Relaxed structures from a DFT study of an N dangling bond (backed by three Ga) near the interface of SiO2 on the polar faces of GaN

They can include metastable forms and reference structures, such as a clean host or a free molecule. Learned potentials proposed many of the starting structures, and made any amorphous part.

A periodic cell (Ga158H11N150O146Si66, charge -1), relaxed in HSE06:
531
Lattice="11.0371 11.4701 0 -11.9201 11.4701 0 0.483 -0.349 25.1699" pbc="T T T"
N -9.174 8.861 0.437
N -3.018 7.219 0.518
N 2.306 8.86 0.451
N -3.465 18.694 0.511
N -6.887 11.128 0.623
N 4.586 11.129 0.628
N -2.097 4.2 0.716
N 3.224 5.744 0.731
N 0.121 6.494 0.736
N -6.069 8.024 0.702
N 5.413 8.027 0.704
N -2.54 15.67 0.709
N 2.781 17.218 0.732
N -0.323 17.964 0.727
N -0.768 9.579 0.837
N -5.67 16.364 0.755
N 5.806 16.364 0.759
N -1.169 1.201 0.915
N 1.009 3.48 0.866
N -3.761 10.365 0.861
N 7.722 10.372 0.854
N -10.026 11.944 0.857
N 1.448 11.945 0.859
N -1.61 12.673 0.921
N -4.724 13.408 0.912
N 6.753 13.413 0.913
N 0.565 14.952 0.864
N -7.809 14.201 0.983
N 3.667 14.206 0.983
N -1.205 21.044 0.967
Ga -7.424 9.361 1.223
Ga 4.078 9.361 1.231
Ga -1.642 19.283 1.236
Ga -3.465 5.445 1.272
Ga 1.884 7.074 1.277
Ga -1.224 7.749 1.263
Ga -4.285 8.558 1.333
Ga 7.216 8.569 1.329
Ga 1.032 10.102 1.324
Ga -3.902 16.932 1.265
Ga 1.43 18.558 1.269
Ga 0.528 21.558 1.3
Ga -2.498 2.436 1.443
Ga 2.762 4.003 1.447
Ga -0.355 4.748 1.374
Ga 5.003 6.217 1.379
Ga -5.167 11.596 1.398
Ga 6.327 11.594 1.389
Ga -8.212 12.361 1.369
Ga 3.277 12.367 1.37
Ga -2.946 13.922 1.444
Ga 2.318 15.482 1.447
Ga -0.8 16.235 1.372
Ga 4.552 17.686 1.381
Ga 0.559 1.702 1.503
Ga -2.026 10.903 1.501
Ga 9.498 10.862 1.473
Ga 0.12 13.189 1.507
Ga -6.042 14.671 1.533
Ga 5.437 14.669 1.536
N -7.383 9.326 3.227
N 4.088 9.327 3.231
N -0.334 4.736 3.331
N -3.422 5.509 3.263
N -6.494 6.266 3.322
N 4.984 6.267 3.32
N 1.897 7.058 3.259
N -1.229 7.787 3.252
N -4.289 8.546 3.286
N 7.188 8.546 3.286
N -10.425 10.092 3.309
N 1.02 10.079 3.287
N -8.239 12.375 3.347
N 3.232 12.371 3.346
N -0.775 16.197 3.33
N -3.868 16.973 3.26
N 1.456 18.527 3.258
N -1.678 19.22 3.281
N 0.582 1.689 3.428
N -2.531 2.455 3.397
N 2.765 3.99 3.38
N -2.063 10.855 3.425
N 9.398 10.875 3.437
N -5.17 11.601 3.357
N 6.302 11.603 3.354
N 0.139 13.155 3.428
N -2.971 13.919 3.397
N -6.054 14.673 3.447
N 5.423 14.673 3.449
N 2.322 15.458 3.38
Ga 0.119 6.532 3.907
Ga -2.974 7.271 3.94
Ga -6.068 8.06 3.924
Ga 5.418 8.061 3.923
Ga -9.132 8.83 3.934
Ga 2.348 8.826 3.935
Ga -0.738 9.55 3.949
Ga 2.769 17.255 3.949
Ga -0.327 18.002 3.91
Ga -3.412 18.738 3.941
Ga -1.179 21.019 3.869
Ga -1.195 1.176 4.022
Ga 0.996 3.48 3.998
Ga -2.107 4.251 3.965
Ga -5.166 5.008 3.983
Ga 3.216 5.781 3.951
Ga -3.846 10.324 3.973
Ga 7.639 10.329 3.968
Ga -6.94 11.087 3.962
Ga 4.543 11.089 3.963
Ga -10.009 11.853 3.97
Ga 1.467 11.856 3.969
Ga -1.635 12.651 4.026
Ga -4.732 13.382 4.012
Ga 6.749 13.379 4.01
Ga -7.838 14.16 4.006
Ga 3.639 14.162 4.007
Ga 0.554 14.954 4
Ga -2.548 15.725 3.963
Ga -5.605 16.478 3.981
N 0.996 3.471 5.932
N -2.11 4.253 5.918
N -5.175 5.008 5.931
N 3.227 5.769 5.899
N 0.125 6.529 5.881
N -2.974 7.283 5.904
N -6.053 8.055 5.9
N 5.421 8.054 5.899
N -9.124 8.828 5.903
N 2.348 8.833 5.898
N -0.733 9.562 5.903
N -3.844 10.327 5.929
N 7.628 10.326 5.932
N -6.934 11.093 5.93
N 4.542 11.094 5.93
N -10.025 11.862 5.929
N 1.451 11.855 5.923
N -4.748 13.391 5.95
N 6.73 13.391 5.949
N 0.554 14.935 5.933
N -2.552 15.72 5.918
N -5.618 16.477 5.931
N 2.787 17.237 5.898
N -0.311 17.991 5.889
N -3.423 18.749 5.911
N -1.174 21.031 5.876
N -1.193 1.174 5.977
N -1.636 12.638 5.974
N -7.843 14.17 5.958
N 3.634 14.168 5.958
Ga -0.333 4.737 6.527
Ga 1.905 7.042 6.503
Ga -1.21 7.795 6.535
Ga -2.066 10.823 6.543
Ga 9.419 10.817 6.521
Ga -2.983 13.929 6.534
Ga 8.497 13.927 6.533
Ga -0.775 16.207 6.529
Ga 1.464 18.512 6.504
Ga -1.649 19.273 6.515
Ga 0.593 1.678 6.562
Ga 2.749 4 6.553
Ga -3.427 5.514 6.59
Ga 4.983 6.277 6.568
Ga -4.293 8.551 6.567
Ga 7.186 8.551 6.566
Ga -7.369 9.314 6.572
Ga 4.111 9.315 6.57
Ga 1.014 10.085 6.572
Ga -5.167 11.603 6.564
Ga 6.314 11.602 6.563
Ga -8.271 12.367 6.553
Ga 3.208 12.367 6.553
Ga 0.151 13.147 6.564
Ga -6.064 14.693 6.553
Ga 5.416 14.691 6.552
Ga 2.307 15.47 6.553
Ga -3.869 16.985 6.59
Ga 4.54 17.746 6.568
Ga 0.564 21.552 6.551
N 1.926 7.046 8.432
N 1.486 18.514 8.434
N 0.606 1.671 8.523
N 2.717 4.012 8.496
N -0.34 4.717 8.473
N 4.987 6.272 8.534
N -1.218 7.799 8.491
N -4.282 8.557 8.535
N 7.194 8.557 8.535
N 4.125 9.314 8.549
N 1.014 10.092 8.55
N -2.046 10.81 8.494
N 9.433 10.81 8.484
N -5.156 11.608 8.523
N 6.32 11.61 8.523
N -8.277 12.372 8.507
N 3.199 12.371 8.506
N 0.164 13.138 8.523
N -3 13.924 8.464
N 8.477 13.926 8.463
N -6.077 14.7 8.503
N 5.401 14.7 8.501
N 2.275 15.481 8.496
N -0.782 16.184 8.475
N 4.546 17.742 8.534
N -1.66 19.269 8.482
N 0.572 21.562 8.541
N -3.448 5.511 8.556
N -7.351 9.315 8.552
N -3.891 16.978 8.557
Ga 0.157 6.52 8.996
Ga -1.654 12.643 9.007
Ga 9.825 12.64 8.999
Ga -0.287 17.992 8.99
Ga -2.108 4.221 9.122
Ga 2.331 8.795 9.136
Ga -6.933 11.133 9.117
Ga 4.545 11.133 9.116
Ga -4.758 13.419 9.123
Ga 6.721 13.419 9.121
Ga -7.872 14.199 9.055
Ga 3.606 14.199 9.054
Ga -2.55 15.691 9.123
Ga 1.887 20.267 9.13
Ga 0.974 3.46 9.177
Ga 3.213 5.773 9.171
Ga -2.969 7.284 9.193
Ga -6.019 8.024 9.2
Ga 5.461 8.025 9.199
Ga -0.733 9.544 9.201
Ga -3.807 10.341 9.16
Ga 7.675 10.341 9.153
Ga -10.016 11.862 9.212
Ga 1.464 11.865 9.22
Ga 0.532 14.931 9.178
Ga -5.657 16.455 9.235
Ga 5.821 16.455 9.234
Ga 2.771 17.243 9.172
Ga -3.409 18.755 9.187
Ga -1.174 21.014 9.188
N 0.219 6.521 10.862
N -1.688 12.654 10.885
N 9.79 12.654 10.879
N -7.935 14.229 10.94
N 3.544 14.229 10.939
N -0.224 17.99 10.859
N -2.125 4.206 11.062
N 3.225 5.767 11.096
N 2.371 8.801 11.085
N -3.739 10.369 11.109
N 7.74 10.369 11.104
N -6.946 11.15 11.101
N 4.532 11.15 11.1
N -4.798 13.426 11.073
N 6.681 13.427 11.071
N -2.567 15.675 11.062
N 2.784 17.235 11.097
N 1.929 20.271 11.081
N 0.895 3.431 11.201
N -2.972 7.271 11.173
N -5.996 8.051 11.222
N 5.482 8.051 11.221
N -0.689 9.486 11.243
N 0.453 14.9 11.202
N 5.773 16.426 11.25
N -3.413 18.741 11.17
N -1.13 20.957 11.237
N -9.993 11.875 11.276
N 1.486 11.876 11.28
N -5.706 16.426 11.251
Ga -7.354 9.339 11.454
Ga 4.127 9.34 11.456
Ga -0.378 4.842 11.595
Ga 8.48 13.884 11.648
Ga -0.82 16.314 11.594
Ga 0.434 1.574 11.679
Ga -1.133 7.597 11.657
Ga -1.941 10.908 11.666
Ga 9.538 10.907 11.659
Ga -5.124 11.63 11.688
Ga 6.357 11.63 11.684
Ga -8.178 12.516 11.718
Ga 3.304 12.517 11.721
Ga -0.007 13.046 11.684
Ga -3 13.885 11.652
Ga -6.204 14.589 11.714
Ga 5.276 14.589 11.712
Ga -1.574 19.07 11.65
Ga 2.713 3.998 11.779
Ga -3.461 5.448 11.763
Ga 1.892 7 11.773
Ga 2.272 15.468 11.779
Ga -3.902 16.92 11.762
Ga 1.448 18.471 11.769
Ga -4.211 8.622 11.877
Ga 7.27 8.623 11.872
Ga 1.094 10.033 11.914
Ga 0.651 21.503 11.91
Ga 4.911 6.268 11.953
Ga 4.468 17.738 11.953
O -1.294 17.507 13.05
O -0.852 6.038 13.051
O -0.966 11.797 13.171
O 10.514 11.799 13.167
O -7.046 13.527 13.2
O 4.433 13.526 13.199
H 2.721 3.933 13.309
H 1.67 6.941 13.287
H 2.28 15.397 13.309
H 1.229 18.408 13.283
O -5.273 11.324 13.431
O 6.204 11.322 13.428
O -2.971 13.466 13.416
O 8.509 13.469 13.413
O -3.294 5.305 13.553
O -3.735 16.773 13.552
O -4.082 8.956 13.668
O 7.396 8.956 13.664
O -9.998 9.764 13.655
O 1.477 9.765 13.66
O 4.782 6.383 13.78
O 4.342 17.85 13.78
Si -1.876 5.576 14.238
Si -2.095 12.401 14.237
Si 9.385 12.402 14.232
Si -2.317 17.046 14.237
Si -4.408 10.373 14.388
Si 7.071 10.373 14.384
O -2.983 11.131 14.733
O 8.495 11.132 14.727
Si -6.972 13.891 14.803
Si 4.507 13.892 14.802
O 3.147 8.065 14.928
Si -9.102 9.484 14.947
Si 2.378 9.485 14.949
O -5.869 15.097 14.883
O 5.61 15.097 14.882
O 2.708 19.535 14.924
O -1.34 4.253 14.968
O -7.936 10.623 14.973
O 3.543 10.624 14.973
O -1.781 15.721 14.966
Si 3.922 6.662 15.117
Si 3.481 18.132 15.116
O 2.809 5.475 15.309
O -1.865 6.821 15.273
O -8.42 14.379 15.328
O 3.059 14.379 15.325
O 2.368 16.946 15.31
O -2.308 18.289 15.273
O -0.894 1.68 15.447
O -1.335 13.149 15.451
O 0.974 3.497 15.681
O -5.374 10.25 15.696
O 6.105 10.251 15.694
O -6.51 12.662 15.731
O 4.969 12.663 15.731
O 0.533 14.967 15.684
Si -0.592 3.199 15.929
Si 2.484 4.017 15.924
Si -1.033 14.67 15.93
Si 2.043 15.488 15.924
O -4.112 5.826 16.032
Si -6.744 11.073 15.976
Si 4.737 11.074 15.975
O -4.555 17.296 16.032
Si -5.148 15.771 16.169
Si 6.332 15.771 16.169
O 1.517 9.561 16.3
O 1.071 21.026 16.295
Si -2.965 6.928 16.439
Si -3.407 18.398 16.439
O -6.699 6.759 16.531
O 4.779 6.759 16.532
O -3.297 8.503 16.668
O 8.181 8.503 16.666
O -4.021 14.754 16.707
O 7.459 14.755 16.706
O -0.99 9.852 16.855
O -1.434 21.322 16.856
O -6.297 15.897 17.307
O 5.183 15.897 17.307
O -1.135 3.331 17.466
O 2.617 4.114 17.506
Si -2.466 9.634 17.493
Si 0.481 9.576 17.508
Si 9.011 9.634 17.494
O -7.229 10.793 17.49
O 4.252 10.796 17.49
O -1.577 14.802 17.467
O 2.181 15.582 17.507
Si 0.039 21.048 17.508
O -3.375 10.957 17.684
O 8.099 10.957 17.683
Si 5.267 5.918 17.853
O -2.368 6.448 17.861
Si 4.825 17.388 17.852
O -2.811 17.916 17.861
Si -2.662 3.188 18.046
Si -3.104 14.659 18.047
O 0.519 8.15 18.297
O 0.079 19.626 18.303
O -10.582 10.787 18.518
O 0.892 10.78 18.528
O -4.879 6.412 18.682
O 6.599 6.412 18.684
O -3.352 13.275 18.82
O 8.124 13.275 18.82
Si 2.743 4.851 18.917
O 4.06 5.803 18.914
Si 2.301 16.324 18.916
O 3.62 17.272 18.914
O -2.104 9.19 19.012
O 9.369 9.191 19.012
Si -7.04 11.272 19.025
Si 4.439 11.276 19.024
Si -3.913 11.773 18.993
Si 7.567 11.772 18.995
O -3.121 4.347 19.09
Si -3.346 5.954 19.058
O -3.565 15.817 19.091
Si -3.786 17.425 19.061
O 1.455 5.786 19.205
O -5.499 11.725 19.154
O 5.979 11.728 19.158
O 1.013 17.258 19.199
O -7.925 12.609 19.274
O 3.551 12.611 19.273
Si 0.986 7.285 19.589
Si 0.545 18.757 19.594
O 2.901 3.633 19.943
O 2.457 15.106 19.944
O -7.45 10.028 20.003
O 4.021 10.033 20.002
Si -10.724 11.312 20.053
Si 0.751 11.314 20.058
O 2.267 8.03 20.224
O 1.831 19.495 20.227
O 1.656 1.378 20.279
O -3.325 11.074 20.337
O 8.154 11.075 20.338
O 1.212 12.849 20.28
Si -8.787 13.548 20.284
Si 2.69 13.552 20.283
O -2.878 6.613 20.445
Si -2.047 10.097 20.36
Si 9.433 10.097 20.363
O -3.318 18.08 20.448
O -0.784 11.092 20.483
O 10.697 11.091 20.471
O -0.253 7.128 20.644
O -0.695 18.592 20.643
Si -8.605 9.35 20.939
Si 2.867 9.354 20.934
O -9.799 10.434 21.029
O 1.675 10.437 21.041
Si -1.715 7.356 21.293
Si -2.154 18.825 21.299
O -2.002 8.942 21.47
O -2.444 20.409 21.467
O -7.945 13.654 21.652
O 3.53 13.654 21.653
O -6.579 11.513 22.364
O 4.887 11.507 22.365
O -8.227 8.907 22.455
O 3.236 8.9 22.452
O -1.835 6.757 22.815
Si -7.09 12.957 22.816
Si 4.389 12.956 22.813
O -2.282 18.231 22.82
O -5.746 8.963 23.431
O 5.697 8.965 23.428
O 4.929 4.493 23.512
O 1.13 7.657 23.535
O 4.487 15.95 23.521
O 0.725 19.097 23.483
O -1.674 2.254 23.628
O -0.423 4.625 23.558
O 2.338 5.053 23.574
O -5.875 13.725 23.568
O -2.12 13.713 23.626
O 5.604 13.72 23.567
O -3.555 15.876 23.639
O -0.861 16.083 23.55
O 1.895 16.497 23.587
O -3.11 4.428 23.657
O -4.503 6.573 23.667
O 6.975 6.576 23.667
O 0.678 12.644 23.745
O 1.127 1.196 23.754
O 4.275 6.921 23.828
O -3.152 8.642 23.841
Si 2.311 8.697 23.789
O 8.29 8.659 23.826
O -9.767 10.224 23.849
Ga -5.884 10.702 23.803
O -1.574 10.659 23.849
Ga 5.593 10.703 23.806
O 9.867 10.701 23.761
O -4.137 11.223 23.828
O 3.844 18.378 23.814
Si 1.851 20.177 23.782
Ga 0.777 5.906 23.948
Si -2.951 7.056 23.948
O 1.696 10.209 23.877
O 7.322 11.234 23.851
Ga 0.336 17.376 23.945
O -8.226 12.548 23.959
O 3.248 12.546 23.959
Ga -5.312 15.483 23.973
Ga 6.167 15.479 23.978
Si -3.393 18.552 23.951
Ga -0.618 0.893 24.113
Si -1.679 3.783 24.063
Si 3.785 5.391 24.107
Si -5.742 7.562 24.105
Si 5.739 7.567 24.107
Ga -1.065 12.368 24.118
Si -2.123 15.251 24.055
Si 3.341 16.855 24.107
Si -3.038 10.172 24.264
Si 8.45 10.188 24.255
Si -9.598 11.76 24.273
Si 1.883 11.758 24.272
H 1.501 3.068 25.015
H -0.343 9.35 24.992
H 1.062 14.556 25.013
H -4.272 13.025 25.058
H 7.208 13.023 25.059
H -7.257 13.863 25.138
H 4.225 13.873 25.138
